Relaxed structures: CaLa2Se4

In CaLa2Se4, one Se atom in 16 was replaced by Cl or I. All runs used one cell of 28 atoms, in which the atoms and the lattice relaxed.

CaLa2Se4 (I-42d), relaxed in PBEsol (our DFT code):
{"group": "I-42d", "cell": {"a": 8.888, "c": 8.949}, "sites": [["Ca", "4a", 0, 0, 0], ["La", "8d", 0.1281, 0.75, 0.625], ["Se", "16e", 0.0749, 0.6772, 0.95]]}

CaLa2Se4 (I-42d), relaxed in r2SCAN+D3(BJ) (our DFT code):
{"group": "I-42d", "cell": {"a": 8.974, "c": 9.055}, "sites": [["Ca", "4a", 0, 0, 0], ["La", "8d", 0.1287, 0.75, 0.625], ["Se", "16e", 0.0729, 0.6801, 0.9475]]}

CaLa2Se4 (I-42d), relaxed in LDA (CP2K):
{"group": "I-42d", "cell": {"a": 8.84, "c": 8.912}, "sites": [["Ca", "4a", 0, 0, 0], ["La", "8d", 0.1274, 0.75, 0.625], ["Se", "16e", 0.075, 0.6776, 0.951]]}

Cl substituting for Se in CaLa2Se4 (I-42d), 1 in 16, relaxed in r2SCAN (our DFT code):
28
Lattice="-0.0356 9.0012 0.0276 9.0241 -0.0355 -0.0489 0.0492 -0.0276 -9.1548" pbc="T T T"
Se 6.226 0.612 -8.709
Se 2.854 8.334 -8.612
La 3.566 2.219 -8.115
La 5.689 6.708 -8.029
Se 6.207 3.805 -7.369
Se 2.925 5.082 -7.343
Ca 0.022 4.562 -6.876
Se 8.428 7.443 -6.419
Cl 0.501 1.829 -6.222
La 6.695 1.111 -5.729
La 2.334 7.725 -5.69
Se 3.749 1.557 -5.148
Se 5.221 7.308 -5.073
Ca 4.495 4.429 -4.568
Se 7.369 3.806 -4.104
Se 1.621 5.111 -4.096
La 7.899 6.707 -3.479
La 1.112 2.236 -3.346
Se 7.405 0.606 -2.811
Se 1.618 8.316 -2.781
Ca 4.491 8.973 -2.299
Se 3.857 2.858 -1.885
Se 5.144 6.125 -1.795
La 6.777 3.317 -1.16
La 2.251 5.611 -1.135
Se 8.359 6.055 -0.518
Se 0.68 2.808 -0.405
Ca 8.975 8.896 -0.141

Cl substituting for Se in CaLa2Se4 (I-42d), 1 in 16, relaxed in PBEsol (our DFT code):
28
Lattice="-0.0175 8.8597 0.019 8.8747 -0.0174 -0.0212 0.0213 -0.019 -8.975" pbc="T T T"
Se 6.065 0.64 -8.549
Se 2.831 8.193 -8.485
La 3.45 2.2 -7.923
La 5.569 6.621 -7.862
Se 6.052 3.74 -7.177
Se 2.88 5.043 -7.165
Ca 8.875 4.461 -6.748
Se 8.249 7.354 -6.305
Cl 0.557 1.724 -6.146
La 6.594 1.101 -5.605
La 2.27 7.646 -5.582
Se 3.687 1.533 -4.99
Se 5.135 7.244 -4.935
Ca 4.43 4.388 -4.484
Se 7.295 3.739 -4.057
Se 1.572 5.061 -4.042
La 7.771 6.62 -3.383
La 1.093 2.209 -3.29
Se 7.297 0.641 -2.71
Se 1.571 8.173 -2.694
Ca 4.423 8.84 -2.245
Se 3.776 2.847 -1.848
Se 5.095 6.001 -1.793
La 6.661 3.296 -1.128
La 2.219 5.523 -1.111
Se 8.206 5.959 -0.454
Se 0.684 2.802 -0.377
Ca 8.841 8.782 -0.11

Cl substituting for Se in CaLa2Se4 (I-42d), 1 in 16, relaxed in r2SCAN+D3(BJ) (our DFT code):
28
Lattice="-0.028 8.9422 0.0231 8.9625 -0.028 -0.0368 0.037 -0.0231 -9.0878" pbc="T T T"
Se 6.165 0.621 -8.648
Se 2.837 8.281 -8.564
La 3.519 2.213 -8.042
La 5.638 6.673 -7.967
Se 6.15 3.783 -7.297
Se 2.901 5.064 -7.277
Ca 0.014 4.527 -6.82
Se 8.359 7.404 -6.376
Cl 0.525 1.788 -6.201
La 6.652 1.106 -5.683
La 2.308 7.697 -5.649
Se 3.723 1.553 -5.09
Se 5.182 7.277 -5.022
Ca 4.467 4.412 -4.537
Se 7.332 3.781 -4.087
Se 1.605 5.087 -4.076
La 7.847 6.67 -3.443
La 1.101 2.224 -3.325
Se 7.355 0.617 -2.773
Se 1.603 8.261 -2.748
Ca 4.463 8.918 -2.28
Se 3.826 2.847 -1.871
Se 5.119 6.079 -1.794
La 6.729 3.308 -1.147
La 2.237 5.572 -1.126
Se 8.299 6.02 -0.494
Se 0.678 2.8 -0.392
Ca 8.92 8.849 -0.125

Cl substituting for Se in CaLa2Se4 (I-42d), 1 in 16, relaxed in LDA (CP2K):
28
Lattice="-0.0118 8.8061 0.0177 8.8237 -0.0117 -0.0169 0.0168 -0.0176 -8.9365" pbc="T T T"
Se 6.035 0.64 -8.516
Se 2.814 8.145 -8.46
La 3.437 2.187 -7.883
La 5.528 6.587 -7.825
Se 6.025 3.722 -7.135
Se 2.857 5.017 -7.126
Ca 8.825 4.439 -6.716
Se 8.198 7.309 -6.283
Cl 0.571 1.7 -6.131
La 6.557 1.094 -5.578
La 2.252 7.622 -5.563
Se 3.664 1.535 -4.956
Se 5.102 7.2 -4.904
Ca 4.404 4.368 -4.464
Se 7.252 3.718 -4.048
Se 1.567 5.035 -4.032
La 7.735 6.584 -3.365
La 1.075 2.198 -3.274
Se 7.247 0.643 -2.687
Se 1.569 8.123 -2.674
Ca 4.399 8.789 -2.239
Se 3.752 2.829 -1.843
Se 5.07 5.972 -1.792
La 6.622 3.29 -1.12
La 2.21 5.48 -1.105
Se 0.681 2.781 -0.365
Se 8.161 5.933 -0.441
Ca 8.797 8.736 -0.105

I substituting for Se in CaLa2Se4 (I-42d), 1 in 16, relaxed in r2SCAN (our DFT code):
28
Lattice="-0.0254 9.0329 0.0027 9.0814 -0.0253 -0.0596 0.06 -0.0026 -9.2278" pbc="T T T"
Se 6.279 0.633 -8.767
Se 2.899 8.391 -8.705
La 3.63 2.262 -8.167
La 5.709 6.759 -8.105
Se 6.265 3.851 -7.462
Se 2.954 5.137 -7.434
Ca 9.095 4.694 -7.123
I 0.644 1.71 -6.477
Se 8.445 7.426 -6.456
La 2.351 7.765 -5.751
La 6.663 1.09 -5.733
Se 3.83 1.613 -5.141
Se 5.237 7.342 -5.124
Ca 4.54 4.476 -4.586
Se 7.42 3.817 -4.14
Se 1.653 5.14 -4.136
La 7.951 6.725 -3.53
La 1.141 2.271 -3.324
Se 7.449 0.607 -2.826
Se 1.651 8.364 -2.826
Ca 4.537 9.007 -2.291
Se 3.891 2.871 -1.865
Se 5.187 6.147 -1.822
La 6.816 3.349 -1.196
La 2.279 5.657 -1.169
Se 8.42 6.12 -0.562
Se 0.677 2.892 -0.489
Ca 9.039 8.96 -0.222

I substituting for Se in CaLa2Se4 (I-42d), 1 in 16, relaxed in PBEsol (our DFT code):
28
Lattice="-0.0177 8.8969 0.0041 8.9265 -0.0176 -0.0398 0.0401 -0.004 -9.0343" pbc="T T T"
Se 6.128 0.65 -8.608
Se 2.876 8.237 -8.559
La 3.524 2.23 -7.994
La 5.601 6.66 -7.93
Se 6.111 3.77 -7.252
Se 2.915 5.079 -7.238
Ca 8.919 4.613 -6.866
I 0.656 1.637 -6.365
Se 8.263 7.357 -6.337
La 6.549 1.078 -5.612
La 2.301 7.67 -5.628
Se 3.734 1.564 -4.987
Se 5.156 7.264 -4.974
Ca 4.466 4.416 -4.516
Se 7.341 3.748 -4.093
Se 1.592 5.083 -4.079
La 7.814 6.639 -3.426
La 1.115 2.234 -3.259
Se 7.343 0.639 -2.733
Se 1.591 8.212 -2.732
Ca 4.458 8.873 -2.243
Se 3.812 2.864 -1.848
Se 5.13 6.024 -1.816
La 6.705 3.321 -1.159
La 2.239 5.562 -1.138
Se 8.253 6.007 -0.492
Se 0.69 2.879 -0.438
Ca 8.893 8.824 -0.178

I substituting for Se in CaLa2Se4 (I-42d), 1 in 16, relaxed in r2SCAN+D3(BJ) (our DFT code):
28
Lattice="-0.0232 8.9785 0.0031 9.0176 -0.0232 -0.0523 0.0526 -0.003 -9.1554" pbc="T T T"
Se 6.223 0.635 -8.707
Se 2.883 8.333 -8.65
La 3.591 2.248 -8.103
La 5.664 6.719 -8.04
Se 6.208 3.822 -7.383
Se 2.934 5.11 -7.361
Ca 9.024 4.662 -7.02
I 0.646 1.687 -6.438
Se 8.374 7.394 -6.409
La 6.616 1.081 -5.688
La 2.329 7.729 -5.705
Se 3.793 1.597 -5.084
Se 5.199 7.306 -5.068
Ca 4.508 4.451 -4.564
Se 7.38 3.792 -4.123
Se 1.632 5.113 -4.116
La 7.895 6.69 -3.489
La 1.128 2.255 -3.302
Se 7.4 0.616 -2.792
Se 1.631 8.306 -2.791
Ca 4.504 8.954 -2.274
Se 3.862 2.862 -1.859
Se 5.159 6.103 -1.819
La 6.77 3.34 -1.183
La 2.261 5.615 -1.158
Se 0.679 2.882 -0.473
Se 8.355 6.08 -0.533
Ca 8.979 8.908 -0.206

I substituting for Se in CaLa2Se4 (I-42d), 1 in 16, relaxed in LDA (CP2K):
28
Lattice="-0.0142 8.848 0.0026 8.8773 -0.0141 -0.042 0.0422 -0.0025 -9.0019" pbc="T T T"
Se 6.106 0.65 -8.585
Se 2.861 8.194 -8.535
La 3.523 2.22 -7.968
La 5.567 6.628 -7.903
Se 6.091 3.754 -7.221
Se 2.899 5.053 -7.207
Ca 8.874 4.594 -6.847
I 0.652 1.635 -6.35
Se 8.218 7.314 -6.321
La 6.513 1.064 -5.593
La 2.292 7.637 -5.611
Se 3.715 1.564 -4.961
Se 5.131 7.215 -4.948
Ca 4.443 4.393 -4.498
Se 7.296 3.729 -4.086
Se 1.589 5.058 -4.072
La 7.782 6.603 -3.416
La 1.099 2.224 -3.249
Se 7.297 0.638 -2.717
Se 1.592 8.168 -2.719
Ca 4.437 8.827 -2.241
Se 3.79 2.846 -1.85
Se 5.106 5.998 -1.818
La 6.668 3.317 -1.157
La 2.231 5.522 -1.135
Se 8.211 5.985 -0.485
Se 0.687 2.862 -0.435
Ca 8.848 8.783 -0.188
